Relaxed point defects in SrCdOS (P63mc)

Each is one defect in a periodic cell, named by the atoms that it adds and removes. Nearby atoms may have rearranged, and its site needn't be the most stable one. Unless it was free, the lattice is the bulk crystal's, which may come from another functional.

One O vacancy (Cd14O13S14Sr14, charge +2), loosely relaxed in r2SCAN:
55
Lattice="10.0732 -3.4894 0 8.0585 6.9789 0 0 0 12.2857" pbc="T T T"
O 4.049 -0.038 0.73
O 8.079 0.034 0.728
O 12.096 0.012 0.719
O 6 3.487 0.729
O 10.08 3.475 0.719
O 14.086 3.489 0.719
Cd 12.168 0.047 2.848
Cd 10.07 3.403 2.849
Cd 14.02 3.537 2.848
Cd 4.089 0.031 2.858
Cd 8.004 0.033 2.857
Cd 6.039 3.426 2.857
Cd 8.058 6.978 3.541
S 10.088 -1.084 3.868
S 16.043 2.301 3.87
S 10.137 5.77 3.874
S 6.053 -1.16 3.968
S 4.028 2.32 3.966
S 8.052 2.332 3.963
S 12.085 2.329 3.977
Sr 8.013 -2.291 6.155
Sr 2.068 1.187 6.154
Sr 6.045 1.164 6.167
Sr 10.074 1.172 6.182
Sr 14.096 1.159 6.185
Sr 8.053 4.595 6.154
Sr 12.097 4.649 6.186
O 0.001 -0.001 6.779
O 4.03 0.002 6.922
O 8.059 -0.002 6.922
O 12.083 -0.012 6.922
O 6.048 3.49 6.924
O 10.066 3.5 6.921
O 14.119 3.49 6.922
Cd 0.002 -0.001 8.912
Cd 4.025 0.031 9.038
Cd 8.031 -0.023 9.038
Cd 12.049 -0.047 9.035
Cd 6.076 3.476 9.039
Cd 10.05 3.545 9.034
Cd 14.165 3.478 9.035
S 14.081 1.129 10.075
S 6.043 1.161 10.121
S 10.053 1.197 10.075
S 12.126 4.647 10.073
S 8.128 -2.359 10.175
S 1.954 1.119 10.175
S 8.051 4.726 10.177
Sr 10.077 -0.904 12.168
Sr 15.886 2.197 12.168
Sr 12.087 2.324 12.238
Sr 10.297 5.68 12.168
Sr 6.091 -1.154 12.261
Sr 4.014 2.278 12.26
Sr 8.024 2.36 12.263

One S vacancy (Cd14O14S13Sr14, charge +2), loosely relaxed in r2SCAN:
55
Lattice="10.0732 -3.4894 0 8.0585 6.9789 0 0 0 12.2857" pbc="T T T"
O 10.064 -3.482 0.735
O 4.072 -0.012 0.735
O 8.075 0.001 0.735
O 12.083 -0.018 0.728
O 10.065 3.524 0.738
O 14.073 3.461 0.738
O 6.044 3.488 0.809
Cd 7.65 0.246 2.742
Cd 12.508 0.227 2.735
Cd 8.056 6.496 2.743
Cd 4.03 -0.03 2.848
Cd 10.103 3.489 2.85
Cd 14.075 3.518 2.85
Cd 6.035 3.495 2.931
S 6.078 -1.175 4.003
S 4.004 2.281 4
S 8.1 2.332 3.997
S 12.059 2.303 4.001
S 16.092 2.375 3.997
S 10.082 5.844 3.998
Sr 14.085 1.133 6.193
Sr 6.083 1.161 6.194
Sr 8.046 4.683 6.193
Sr 12.091 4.656 6.203
Sr 7.974 -2.371 6.282
Sr 2.098 1.113 6.279
Sr 10.078 1.26 6.277
O 10.071 -3.44 6.857
O 4.094 -0.016 6.939
O 8.109 -0.021 6.859
O 12.047 -0.029 6.86
O 14.056 3.443 6.938
O 6.048 3.49 6.887
O 10.063 3.552 6.938
Cd 10.077 -3.485 8.997
Cd 8.066 -0.005 8.998
Cd 12.084 -0.007 9
Cd 6.045 3.489 9.008
Cd 4.079 -0.007 9.063
Cd 14.075 3.446 9.064
Cd 10.049 3.534 9.063
S 8.056 -2.333 10.055
S 14.092 1.126 10.097
S 2.022 1.157 10.06
S 6.08 1.169 10.096
S 10.073 1.167 10.057
S 12.086 4.649 10.106
S 8.033 4.68 10.101
Sr 6.049 -1.204 12.21
Sr 10.073 -1.167 12.232
Sr 4.063 2.299 12.225
Sr 12.055 2.34 12.211
Sr 16.078 2.31 12.23
Sr 8.066 2.364 12.227
Sr 10.107 5.834 12.218

One S vacancy (Cd14O14S13Sr14, charge -2), relaxed in r2SCAN:
55
Lattice="10.0732 -3.4894 0 8.0585 6.9789 0 0 0 12.2857" pbc="T T T"
Sr 6.087 -1.165 0.11
Sr 3.974 2.329 0.127
Sr 8.041 2.295 0.118
Sr 12.073 2.274 0.141
Sr 16.124 2.323 0.09
Sr 10.076 5.813 0.105
O 8.06 6.972 0.715
O 12.02 -0.052 0.801
O 4.061 -0.012 0.795
O 8.1 -0.026 0.782
O 6.009 3.478 0.789
O 10.059 3.474 0.787
O 14.097 3.479 0.791
Cd 10.189 -3.013 2.902
Cd 11.423 -0.244 2.934
Cd 4.106 -0.003 2.944
Cd 8.661 -0.034 2.927
Cd 10.057 3.444 2.94
Cd 5.919 3.541 2.936
Cd 14.122 3.506 2.944
S 6.281 -1.068 3.843
S 12.133 2.283 3.912
S 3.804 2.372 3.862
S 7.948 2.394 3.944
S 16.205 2.391 3.911
S 10.143 5.772 3.934
Sr 14.081 1.139 6.044
Sr 6.073 1.164 6.05
Sr 12.106 4.635 6.05
Sr 8.043 -2.353 6.092
Sr 2.042 1.115 6.083
Sr 10.068 1.212 6.057
Sr 8.05 4.675 6.06
O 8.088 -0.011 6.848
O 12.047 -0.029 6.841
O 10.074 -3.468 6.871
O 4.068 -0.014 6.855
O 6.033 3.484 6.859
O 10.081 3.517 6.861
O 14.107 3.465 6.865
Cd 4.082 -0.039 8.998
Cd 8.06 0.016 8.992
Cd 12.09 0.002 8.984
Cd 6.036 3.48 8.999
Cd 10.069 3.523 9.001
Cd 14.055 3.452 9.007
Cd 8.063 6.95 9.011
S 8.033 -2.341 10.046
S 2.047 1.144 10.053
S 14.092 1.14 10.124
S 6.054 1.158 10.121
S 10.078 1.179 10.074
S 8.043 4.636 10.127
S 12.082 4.64 10.147
Sr 10.062 -1.193 12.208

One Sr vacancy (Cd14O14S14Sr13, charge -2), relaxed in r2SCAN:
55
Lattice="10.0732 -3.4894 0 8.0585 6.9789 0 0 0 12.2857" pbc="T T T"
O 6.039 3.494 0.71
O 3.997 -0.038 0.764
O 10.124 3.481 0.76
O 14.088 3.537 0.762
O 12.527 0.229 0.87
O 7.629 0.273 0.873
O 8.04 6.469 0.875
Cd 6.043 3.499 2.827
Cd 10.059 -3.442 2.859
Cd 4.062 -0.006 2.881
Cd 8.1 -0.006 2.861
Cd 12.051 -0.028 2.861
Cd 10.058 3.532 2.876
Cd 14.079 3.472 2.879
S 6.055 -1.18 4.006
S 10.072 -1.161 3.995
S 4.05 2.317 3.993
S 12.062 2.335 3.999
S 16.091 2.324 4
S 8.06 2.359 3.996
S 10.084 5.842 4.007
Sr 14.087 1.15 6.136
Sr 6.066 1.163 6.136
Sr 8.052 4.678 6.143
Sr 12.089 4.657 6.127
Sr 8.051 -2.326 6.16
Sr 2.025 1.164 6.158
Sr 10.071 1.176 6.151
O 10.074 -3.468 6.898
O 4.053 0.003 6.86
O 8.075 -0.003 6.899
O 12.072 -0.004 6.897
O 6.043 3.492 6.866
O 10.063 3.509 6.86
O 14.092 3.472 6.86
Cd 10.072 -3.422 9.045
Cd 4.037 0.009 8.989
Cd 8.118 -0.024 9.044
Cd 12.033 -0.033 9.043
Cd 6.04 3.489 8.991
Cd 10.062 3.486 8.989
Cd 14.105 3.484 8.988
S 8.016 -2.343 10.047
S 2.053 1.138 10.049
S 14.092 1.147 10.025
S 6.066 1.164 10.027
S 8.044 4.672 10.022
S 12.083 4.654 10.034
S 10.076 1.205 10.059
Sr 6.048 -1.142 12.246
Sr 12.106 2.314 12.243
Sr 10.054 5.809 12.245
Sr 4.044 2.293 12.254
Sr 16.084 2.333 12.257
Sr 8.076 2.361 12.261

One Cd vacancy (Cd13O14S14Sr14, charge -2), relaxed in r2SCAN:
55
Lattice="10.0732 -3.4894 0 8.0585 6.9789 0 0 0 12.2857" pbc="T T T"
Sr 6.037 -1.163 0.032
Sr 4.034 2.331 0.034
Sr 8.062 2.319 0.032
Sr 10.078 -1.221 0.084
Sr 12.088 2.325 0.051
Sr 16.163 2.359 0.082
Sr 10.023 5.838 0.082
O 0.001 -0.001 0.441
O 4.044 0.017 0.77
O 8.034 0.004 0.77
O 12.116 0.008 0.785
O 6.053 3.468 0.77
O 10.067 3.459 0.786
O 14.08 3.51 0.785
Cd 12.026 -0.054 2.922
Cd 3.95 -0.035 2.905
Cd 8.128 -0.046 2.905
Cd 14.18 3.469 2.922
Cd 6.051 3.582 2.905
Cd 10.057 3.569 2.922
S 6.044 -1.143 3.942
S 4.044 2.321 3.939
S 8.044 2.323 3.94
S 12.091 2.327 3.925
S 10.072 -1.177 3.995
S 16.127 2.338 4
S 10.065 5.821 4
Sr 8.093 -2.344 6.075
Sr 1.983 1.146 6.07
Sr 10.076 1.14 6.08
Sr 6.045 1.165 6.099
Sr 14.125 1.178 6.083
Sr 8.062 4.693 6.072
Sr 12.069 4.665 6.083
O 4.035 0.01 6.875
O 8.05 0.002 6.876
O 12.097 -0.003 6.867
O 6.053 3.481 6.876
O 10.069 3.483 6.867
O 14.103 3.499 6.87
O 0.003 0.001 6.956
Cd 4.028 -0.007 9
Cd 8.067 0.002 9
Cd 12.106 0.001 8.991
Cd 6.043 3.496 9.001
Cd 10.069 3.47 8.991
Cd 14.092 3.502 8.993
Cd 0.002 0 9.092
S 8.025 -2.308 10.089
S 2.049 1.182 10.091
S 6.044 1.163 10.095
S 10.085 1.151 10.103
S 14.106 1.175 10.1
S 8.062 4.613 10.09
S 12.074 4.648 10.101

One interstitial O atom (Cd14O15S14Sr14, charge -2), relaxed in r2SCAN:
57
Lattice="10.0732 -3.4894 0 8.0585 6.9789 0 0 0 12.2857" pbc="T T T"
Sr 10.239 -1.255 0.141
Sr 3.879 2.2 0.141
Sr 8.058 2.309 0.075
Sr 10.054 5.979 0.138
O 17.867 3.338 0.649
O 4.279 -0.182 0.651
O 12.103 0.279 0.656
O 8.18 -0.016 0.799
O 5.983 3.363 0.801
O 14.102 3.474 0.786
O 10.01 3.578 0.799
O 2.019 1.143 1.654
Cd 12.092 -0.274 2.745
Cd 0.218 0.114 2.741
Cd 3.808 0.104 2.743
Cd 8.014 -0.049 2.921
Cd 6.03 3.529 2.923
Cd 10.122 3.457 2.921
Cd 14.103 3.477 2.919
S 5.951 -1.144 3.937
S 12.108 2.216 3.936
S 16.192 2.377 3.939
S 8.058 2.313 3.96
S 10.013 -1.146 4.078
S 4.086 2.342 4.081
S 10.07 5.735 4.084
Sr 8.062 -2.339 6.124
Sr 2.016 1.149 6.141
Sr 6.039 1.138 6.124
Sr 10.085 1.147 6.12
Sr 14.106 1.144 6.116
Sr 8.056 4.646 6.124
Sr 12.089 4.637 6.122
O 4.03 -0.015 6.918
O 8.062 -0.009 6.881
O 12.088 -0.014 6.916
O 6.05 3.47 6.881
O 10.07 3.47 6.881
O 14.106 3.47 6.861
O 8.062 6.961 6.916
Cd 4.057 0 9.045
Cd 8.061 -0.004 9.009
Cd 12.058 -0.005 9.045
Cd 6.054 3.472 9.009
Cd 10.064 3.463 9.008
Cd 14.103 3.472 8.989
Cd 8.066 6.927 9.045
S 8.07 -2.349 10.04
S 14.092 1.14 10.042
S 12.085 4.642 10.042
S 2.015 1.144 10.088
S 6.062 1.163 10.104
S 10.052 1.153 10.111
S 8.064 4.611 10.11
Sr 6.218 -1.23 12.26
Sr 15.985 2.181 12.267
Sr 12.042 2.482 12.27

One interstitial S atom (Cd14O14S15Sr14, charge -2), relaxed in r2SCAN:
57
Lattice="10.0732 -3.4894 0 8.0585 6.9789 0 0 0 12.2857" pbc="T T T"
Sr 10.157 -1.203 0.027
Sr 3.968 2.244 0.024
Sr 10.048 5.881 0.023
Sr 8.057 2.309 0.089
O 4.31 -0.201 0.595
O 12.113 0.321 0.6
O 17.828 3.325 0.594
O 8.154 -0.013 0.79
O 5.999 3.385 0.794
O 14.101 3.473 0.773
O 10.02 3.554 0.793
S 2.015 1.145 1.8
Cd 4.027 -0.028 2.781
Cd 12.097 -0.017 2.786
Cd 8.051 6.968 2.781
Cd 8.058 -0.057 2.921
Cd 6.003 3.489 2.923
Cd 10.104 3.494 2.922
Cd 14.102 3.475 2.897
S 8.058 2.311 3.937
S 5.999 -1.176 3.977
S 12.108 2.269 3.973
S 16.142 2.349 3.975
S 9.961 -1.129 4.154
S 4.128 2.375 4.156
S 10.082 5.679 4.154
Sr 2.018 1.147 6.075
Sr 10.067 1.136 6.132
Sr 6.041 1.158 6.132
Sr 8.075 4.632 6.13
Sr 8.07 -2.332 6.166
Sr 14.109 1.128 6.163
Sr 12.077 4.637 6.166
O 4.036 -0.005 6.909
O 8.046 0.001 6.907
O 12.074 -0.022 6.91
O 10.067 3.449 6.91
O 6.071 3.476 6.907
O 14.106 3.468 6.865
O 8.072 6.95 6.905
Cd 4.056 0.024 9.026
Cd 8.051 0.011 9.021
Cd 12.041 -0.018 9.028
Cd 6.076 3.471 9.019
Cd 10.057 3.453 9.023
Cd 14.104 3.473 8.983
Cd 8.086 6.917 9.024
S 8.079 -2.353 10.006
S 14.088 1.135 10.007
S 12.088 4.655 10.007
S 2.014 1.144 10.074
S 10.048 1.149 10.117
S 6.061 1.168 10.113
S 8.07 4.611 10.12
Sr 6.228 -1.245 12.215
Sr 15.966 2.178 12.221
Sr 12.049 2.502 12.217

One interstitial Sr atom (Cd14O14S14Sr15, charge +2), loosely relaxed in r2SCAN:
57
Lattice="10.0732 -3.4894 0 8.0585 6.9789 0 0 0 12.2857" pbc="T T T"
O 7.983 -0.003 0.721
O 10.111 3.425 0.72
O 14.1 3.49 0.729
O 6.078 3.559 0.72
O 12.101 -0.111 0.864
O 3.933 0.048 0.864
O 0.091 0.061 0.864
Sr 2.015 1.161 1.811
Cd 8.158 0.01 2.846
Cd 6.005 3.41 2.844
Cd 14.096 3.492 2.845
Cd 10.003 3.569 2.844
Cd 4.371 -0.21 2.997
Cd 12.117 0.392 3.002
Cd 17.782 3.31 3.003
S 10.158 -1.19 3.883
S 3.969 2.277 3.884
S 8.052 2.327 3.914
S 10.065 5.903 3.881
S 6.257 -1.247 4.06
S 15.938 2.195 4.058
S 12.043 2.553 4.05
Sr 2.016 1.164 6.142
Sr 6.06 1.175 6.14
Sr 10.058 1.173 6.136
Sr 8.063 4.636 6.141
Sr 8.078 -2.341 6.242
Sr 14.078 1.158 6.24
Sr 12.094 4.68 6.237
O 4.038 0.039 6.892
O 8.066 0.008 6.88
O 12.052 -0.011 6.891
O 6.047 3.485 6.879
O 10.069 3.491 6.883
O 14.104 3.491 6.924
O 8.088 6.955 6.891
Cd 0.039 -0.003 9.007
Cd 4.012 0.032 9.007
Cd 8.069 0.018 8.989
Cd 12.065 -0.03 9.006
Cd 6.052 3.477 8.988
Cd 10.056 3.49 8.992
Cd 14.103 3.493 9.034
S 8.065 -2.324 10.071
S 6.057 1.152 10.088
S 10.076 1.181 10.093
S 14.1 1.161 10.068
S 8.039 4.648 10.093
S 12.084 4.654 10.072
S 2.014 1.163 10.183
Sr 9.899 -1.062 12.086
Sr 4.2 2.431 12.082
Sr 10.076 5.614 12.085
Sr 5.985 -1.163 12.242
Sr 12.115 2.273 12.248
Sr 16.146 2.379 12.246
Sr 8.057 2.326 12.27

One interstitial Cd atom (Cd15O14S14Sr14, charge +2), relaxed in r2SCAN:
57
Lattice="10.0732 -3.4894 0 8.0585 6.9789 0 0 0 12.2857" pbc="T T T"
O 7.984 -0.005 0.718
O 10.113 3.428 0.718
O 14.1 3.49 0.722
O 6.076 3.554 0.72
O 12.095 -0.237 0.874
O 0.199 0.12 0.872
O 3.819 0.117 0.878
Cd 2.009 1.162 1.792
Cd 8.14 0.025 2.841
Cd 6.026 3.418 2.842
Cd 10.012 3.547 2.841
Cd 14.099 3.493 2.846
Cd 4.266 -0.142 3.023
Cd 12.11 0.284 3.015
Cd 17.88 3.358 3.018
S 10.146 -1.191 3.876
S 3.98 2.294 3.889
S 8.059 2.329 3.929
S 10.065 5.889 3.883
S 6.206 -1.216 4.003
S 15.987 2.224 4.009
S 12.054 2.495 4.006
Sr 8.063 -2.334 6.209
Sr 2.016 1.166 6.161
Sr 6.068 1.171 6.153
Sr 10.058 1.18 6.151
Sr 14.094 1.165 6.211
Sr 8.055 4.632 6.158
Sr 12.097 4.665 6.207
O 4.044 0.019 6.87
O 8.071 0 6.897
O 12.068 0.005 6.871
O 6.041 3.483 6.899
O 10.073 3.498 6.898
O 14.104 3.491 6.922
O 8.068 6.962 6.869
Cd 0.011 0.003 8.989
Cd 4.021 0.007 8.989
Cd 8.077 0.004 9.012
Cd 12.082 -0.012 8.99
Cd 6.037 3.476 9.015
Cd 10.063 3.501 9.013
Cd 14.102 3.493 9.038
S 8.055 -2.331 10.103
S 6.049 1.139 10.09
S 2.013 1.161 10.109
S 10.091 1.18 10.096
S 14.097 1.171 10.099
S 8.035 4.661 10.095
S 12.092 4.65 10.102
Sr 9.941 -1.085 12.114
Sr 4.16 2.401 12.112
Sr 10.073 5.664 12.115
Sr 8.058 2.325 12.249
Sr 5.979 -1.154 12.274
Sr 12.11 2.265 12.276
Sr 16.154 2.375 12.275

S in place of one Cd atom (Cd13O14S15Sr14, charge +4), loosely relaxed in r2SCAN:
56
Lattice="10.0732 -3.4894 0 8.0585 6.9789 0 0 0 12.2857" pbc="T T T"
O 4.055 -0.001 0.749
O 8.043 0.021 0.749
O 12.111 0.04 0.713
O 10.1 3.449 0.71
O 14.057 3.492 0.712
O 6.031 3.462 0.757
O 18.118 3.493 1.374
Cd 7.805 0.005 2.823
Cd 4.183 0.226 2.818
Cd 12.409 0.184 2.765
Cd 10.085 3.115 2.761
Cd 6.167 3.24 2.827
Cd 13.772 3.691 2.76
S 18.122 3.489 2.871
S 10.081 -1.595 3.567
S 16.483 2.558 3.565
S 9.674 6.021 3.554
S 5.931 -1.154 4.061
S 8.129 2.224 4.052
S 12.098 2.329 4.089
S 4.084 2.42 4.061
Sr 8.056 -2.322 6.198
Sr 2.018 1.169 6.196
Sr 8.063 4.651 6.194
Sr 6.046 1.165 6.314
Sr 14.053 1.111 6.403
Sr 10.053 1.236 6.403
Sr 12.163 4.639 6.407
O 0.003 0.002 6.835
O 12.023 -0.051 6.94
O 3.985 0.017 6.909
O 8.071 -0.044 6.91
O 6.083 3.525 6.906
O 14.186 3.459 6.939
O 10.063 3.576 6.939
Cd 8.039 -0.08 9.044
Cd 0.003 0.001 8.965
Cd 3.969 0.058 9.043
Cd 6.125 3.514 9.04
Cd 12.045 -0.076 9.076
Cd 14.196 3.489 9.075
Cd 10.026 3.566 9.075
S 14.105 1.125 10.031
S 6.043 1.164 10.035
S 10.04 1.181 10.032
S 12.119 4.67 10.026
S 8.129 -2.364 10.198
S 1.95 1.124 10.2
S 8.054 4.729 10.199
Sr 6.056 -1.152 12.142
Sr 4.033 2.311 12.147
Sr 12.09 2.325 12.073
Sr 10.074 -0.995 12.242
Sr 15.969 2.24 12.247
Sr 8.044 2.329 12.151
Sr 10.218 5.729 12.241

S in place of one Cd atom (Cd13O14S15Sr14, charge +2), loosely relaxed in r2SCAN:
56
Lattice="10.0732 -3.4894 0 8.0585 6.9789 0 0 0 12.2857" pbc="T T T"
O 4.056 -0.008 0.731
O 8.058 0.024 0.728
O 12.101 0.014 0.723
O 6.022 3.484 0.739
O 10.086 3.47 0.726
O 14.074 3.499 0.72
O 10.067 -3.485 1.388
Cd 7.948 0.033 2.84
Cd 12.209 0.049 2.833
Cd 4.119 0.071 2.847
Cd 10.091 3.389 2.844
Cd 13.989 3.565 2.834
Cd 6.062 3.428 2.86
S 8.056 6.966 2.92
S 10.074 -1.31 3.684
S 16.1 2.377 3.79
S 10.061 5.839 3.764
S 6.03 -1.155 3.998
S 4.048 2.343 3.992
S 8.08 2.306 3.97
S 12.095 2.308 4
Sr 8.043 -2.333 6.139
Sr 2.027 1.163 6.131
Sr 8.063 4.65 6.124
Sr 14.089 1.144 6.222
Sr 6.048 1.163 6.21
Sr 10.066 1.201 6.226
Sr 12.109 4.653 6.209
O 0.004 0.002 6.838
O 4.003 0.006 6.901
O 8.079 -0.029 6.888
O 12.064 -0.025 6.908
O 6.072 3.514 6.896
O 10.062 3.522 6.919
O 14.121 3.485 6.919
Cd 8.057 -0.051 9.017
Cd 12.066 -0.054 9.039
Cd 0.005 -0.001 8.964
Cd 3.989 0.029 9.028
Cd 6.096 3.516 9.024
Cd 10.037 3.537 9.048
Cd 14.15 3.498 9.047
S 6.049 1.166 10.048
S 14.1 1.146 10.07
S 10.059 1.172 10.068
S 12.098 4.661 10.077
S 8.114 -2.356 10.175
S 1.962 1.129 10.184
S 8.055 4.718 10.19
Sr 6.064 -1.153 12.212
Sr 4.031 2.305 12.222
Sr 8.042 2.345 12.236
Sr 12.085 2.325 12.202
Sr 10.075 -1.012 12.261
Sr 15.98 2.257 12.27
Sr 10.206 5.74 12.278
